Relaxed structures: P63/mmc Re(10-10) on Pnma BaSi2O5(100)

8 cells of Re(10-10) on 3 of BaSi2O5(100), with [0001] along [001]; the film is strained by +4.4% and +3.0% in the plane and −2.1% along its normal. The learned potential PET-MAD placed the film on the substrate, for up to three pairs of terminations. DFT then relaxed up to 6 Å on each side of the interface, with the rest of the substrate held and the rest of the film rigid, and the same atoms of each slab alone.

The interface (Ba18O90Re80Si36), relaxed in r2SCAN+rVV10:
224
Lattice="4.5807 0 0 0 22.974 0 0 0 44.8" pbc="T T F"
Ba 3.262 1.917 7.221
Ba 3.262 9.575 7.221
Ba 3.262 17.233 7.221
O 1.184 0.407 7.566
O 1.185 3.424 7.569
O 1.184 8.065 7.566
O 1.185 11.082 7.569
O 1.184 15.723 7.566
O 1.185 18.74 7.569
O 0.204 5.745 8.541
O 0.204 13.403 8.541
O 0.204 21.061 8.541
Si 0.653 4.213 8.824
Si 0.653 7.277 8.823
Si 0.653 11.871 8.824
Si 0.653 14.935 8.823
Si 0.653 19.529 8.824
Si 0.653 22.593 8.823
O 3.881 0.405 9.351
O 3.877 3.428 9.35
O 3.881 8.063 9.351
O 3.877 11.086 9.35
O 3.881 15.721 9.351
O 3.877 18.744 9.35
O 1.588 4.273 10.175
O 1.592 7.214 10.171
O 1.588 11.931 10.175
O 1.592 14.872 10.171
O 1.588 19.589 10.175
O 1.592 22.53 10.171
Si 2.921 0.359 10.675
Si 2.919 3.472 10.675
Si 2.921 8.017 10.675
Si 2.919 11.13 10.675
Si 2.921 15.675 10.675
Si 2.919 18.788 10.675
O 2.478 1.915 10.954
O 2.478 9.573 10.954
O 2.478 17.231 10.954
O 3.498 4.107 11.995
O 3.498 7.38 11.995
O 3.498 11.765 11.995
O 3.498 15.038 11.995
O 3.498 19.423 11.995
O 3.498 22.696 11.995
Ba 0.996 5.744 12.565
Ba 0.996 13.402 12.565
Ba 0.996 21.059 12.565
Ba 3.584 1.915 13.74
Ba 3.584 9.572 13.74
Ba 3.584 17.23 13.74
O 1.083 0.278 14.311
O 1.083 3.551 14.311
O 1.083 7.936 14.311
O 1.083 11.209 14.311
O 1.083 15.594 14.311
O 1.083 18.867 14.311
O 2.148 5.744 15.332
O 2.148 13.402 15.332
O 2.148 21.059 15.332
Si 1.669 4.201 15.626
Si 1.669 7.286 15.626
Si 1.669 11.859 15.626
Si 1.669 14.944 15.626
Si 1.669 19.517 15.626
Si 1.669 22.602 15.626
O 2.99 0.453 16.123
O 2.99 3.376 16.123
O 2.99 8.111 16.123
O 2.99 11.034 16.123
O 2.99 15.769 16.123
O 2.99 18.692 16.123
O 0.7 4.282 16.942
O 0.7 7.205 16.942
O 0.7 11.94 16.942
O 0.7 14.863 16.942
O 0.7 19.598 16.942
O 0.7 22.521 16.942
Si 3.959 0.372 17.439
Si 3.959 3.457 17.439
Si 3.959 8.03 17.439
Si 3.959 11.115 17.439
Si 3.959 15.688 17.439
Si 3.959 18.773 17.439
O 4.438 1.915 17.733
O 4.438 9.572 17.733
O 4.438 17.23 17.733
O 3.373 4.107 18.754
O 3.373 7.38 18.754
O 3.373 11.765 18.754
O 3.373 15.038 18.754
O 3.373 19.423 18.754
O 3.373 22.696 18.754
Ba 1.294 5.744 19.325
Ba 1.294 13.402 19.325
Ba 1.294 21.059 19.325
Ba 3.287 1.915 20.5
Ba 3.287 9.572 20.5
Ba 3.287 17.23 20.5
O 1.119 3.417 21.009
O 1.114 8.014 20.982
O 1.118 11.142 20.979
O 1.119 15.736 21.025
O 1.141 0.214 21.11
O 1.141 18.934 21.113
O 0.608 5.722 22.134
O 0.61 13.43 22.143
Si 0.656 4.095 22.358
Si 1.14 7.248 22.359
Si 1.143 11.903 22.359
Si 0.659 15.056 22.374
Si 0.703 19.412 22.549
Si 0.704 22.712 22.547
O 3.716 3.628 22.727
O 0.693 21.062 22.662
O 3.721 15.521 22.753
O 3.787 0.283 22.932
O 3.786 18.866 22.934
O 2.607 7.061 23.059
O 2.611 12.091 23.059
O 2.882 9.576 23.51
O 0.337 7.956 23.59
O 0.341 11.189 23.587
O 1.431 3.786 23.76
O 1.437 15.358 23.778
O 1.497 0.283 23.877
O 1.496 18.871 23.881
Si 3.367 8.119 24.058
Si 3.371 11.031 24.055
Si 2.998 3.605 24.217
Si 3.001 15.551 24.242
Si 3.031 0.573 24.376
Si 3.031 18.586 24.381
O 3.204 2.114 24.822
O 3.202 17.046 24.837
O 3.383 4.761 25.223
O 3.381 14.404 25.263
Ba 1.05 6.031 25.494
Ba 1.048 13.11 25.491
Ba 1.02 21.068 25.505
O 3.208 7.84 25.598
O 3.214 11.32 25.594
O 3.378 19.583 25.572
O 3.379 22.558 25.575
Re 3.311 8.102 27.773
Re 3.312 11.077 27.773
Re 3.314 19.6 27.824
Re 3.314 22.557 27.822
Re 3.316 2.385 27.926
Re 3.309 14.043 27.932
Re 3.316 16.805 27.923
Re 3.308 5.151 27.956
Re 1.029 0.966 28.514
Re 1.023 3.829 28.505
Re 1.001 9.6 28.478
Re 1.023 15.357 28.506
Re 1.029 18.224 28.514
Re 1.007 6.806 28.553
Re 1.007 12.392 28.554
Re 1.036 21.083 28.576
Re 3.308 9.601 30.026
Re 3.323 21.083 30.042
Re 3.319 0.968 30.09
Re 3.316 3.866 30.134
Re 3.307 6.759 30.065
Re 3.307 12.444 30.055
Re 3.315 15.327 30.128
Re 3.319 18.225 30.091
Re 1.026 2.417 30.801
Re 1.021 5.286 30.81
Re 1.019 8.176 30.8
Re 1.019 11.021 30.8
Re 1.022 13.91 30.81
Re 1.025 16.775 30.801
Re 1.026 19.639 30.815
Re 1.025 22.526 30.815
Re 3.311 2.406 32.423
Re 3.312 5.305 32.417
Re 3.31 8.171 32.389
Re 3.31 11.025 32.386
Re 3.312 13.888 32.415
Re 3.313 16.784 32.422
Re 3.313 19.655 32.405
Re 3.314 22.509 32.404
Re 1.023 0.981 33.144
Re 1.023 3.853 33.144
Re 1.023 6.724 33.144
Re 1.023 9.596 33.144
Re 1.023 12.468 33.144
Re 1.023 15.34 33.144
Re 1.023 18.211 33.144
Re 1.023 21.083 33.144
Re 3.31 0.98 34.734
Re 3.31 3.852 34.734
Re 3.31 6.724 34.734
Re 3.31 9.595 34.734
Re 3.31 12.467 34.734
Re 3.31 15.339 34.734
Re 3.31 18.211 34.734
Re 3.31 21.082 34.734
Re 1.025 2.416 35.496
Re 1.025 5.288 35.496
Re 1.025 8.16 35.496
Re 1.025 11.031 35.496
Re 1.025 13.903 35.496
Re 1.025 16.775 35.496
Re 1.025 19.647 35.496
Re 1.025 22.518 35.496
Re 3.314 2.42 37.066
Re 3.314 5.291 37.066
Re 3.314 8.163 37.066
Re 3.314 11.035 37.066
Re 3.314 13.907 37.066
Re 3.314 16.778 37.066
Re 3.314 19.65 37.066
Re 3.314 22.522 37.066
Re 1.016 0.974 37.619
Re 1.016 3.845 37.619
Re 1.016 6.717 37.619
Re 1.016 9.589 37.619
Re 1.016 12.461 37.619
Re 1.016 15.332 37.619
Re 1.016 18.204 37.619
Re 1.016 21.076 37.619

The strained slab of P63/mmc Re(10-10) alone (Re80), relaxed in r2SCAN+rVV10:
80
Lattice="4.5807 0 0 0 22.974 0 0 0 23.04" pbc="T T F"
Re 3.312 2.428 6.676
Re 3.312 5.3 6.676
Re 3.312 8.172 6.676
Re 3.312 11.044 6.676
Re 3.312 13.915 6.676
Re 3.312 16.787 6.676
Re 3.312 19.659 6.676
Re 3.312 22.531 6.676
Re 1.023 0.997 7.234
Re 1.023 3.868 7.234
Re 1.023 6.74 7.234
Re 1.023 9.612 7.234
Re 1.023 12.483 7.234
Re 1.023 15.355 7.234
Re 1.023 18.227 7.234
Re 1.023 21.099 7.234
Re 3.312 0.998 8.841
Re 3.312 3.869 8.841
Re 3.312 6.741 8.841
Re 3.312 9.613 8.841
Re 3.312 12.485 8.841
Re 3.312 15.356 8.841
Re 3.312 18.228 8.841
Re 3.312 21.1 8.841
Re 1.022 2.433 9.531
Re 1.022 5.304 9.531
Re 1.022 8.176 9.531
Re 1.022 11.048 9.531
Re 1.022 13.919 9.531
Re 1.022 16.791 9.531
Re 1.022 19.663 9.531
Re 1.022 22.535 9.531
Re 3.311 2.432 11.164
Re 3.311 5.304 11.164
Re 3.311 8.175 11.164
Re 3.311 11.047 11.164
Re 3.311 13.919 11.164
Re 3.311 16.791 11.164
Re 3.311 19.662 11.164
Re 3.311 22.534 11.164
Re 1.022 0.996 11.885
Re 1.022 3.868 11.885
Re 1.022 6.739 11.885
Re 1.022 9.611 11.885
Re 1.022 12.483 11.885
Re 1.022 15.355 11.885
Re 1.022 18.227 11.885
Re 1.022 21.098 11.885
Re 3.309 0.995 13.475
Re 3.309 3.867 13.475
Re 3.309 6.739 13.475
Re 3.309 9.611 13.475
Re 3.309 12.482 13.475
Re 3.309 15.354 13.475
Re 3.309 18.226 13.475
Re 3.309 21.098 13.475
Re 1.024 2.431 14.238
Re 1.024 5.303 14.238
Re 1.024 8.175 14.238
Re 1.024 11.046 14.238
Re 1.024 13.918 14.238
Re 1.024 16.79 14.238
Re 1.024 19.662 14.238
Re 1.024 22.533 14.238
Re 3.314 2.435 15.807
Re 3.314 5.306 15.807
Re 3.314 8.178 15.807
Re 3.314 11.05 15.807
Re 3.314 13.922 15.807
Re 3.314 16.793 15.807
Re 3.314 19.665 15.807
Re 3.314 22.537 15.807
Re 1.015 0.989 16.36
Re 1.015 3.86 16.36
Re 1.015 6.732 16.36
Re 1.015 9.604 16.36
Re 1.015 12.476 16.36
Re 1.015 15.347 16.36
Re 1.015 18.219 16.36
Re 1.015 21.091 16.36
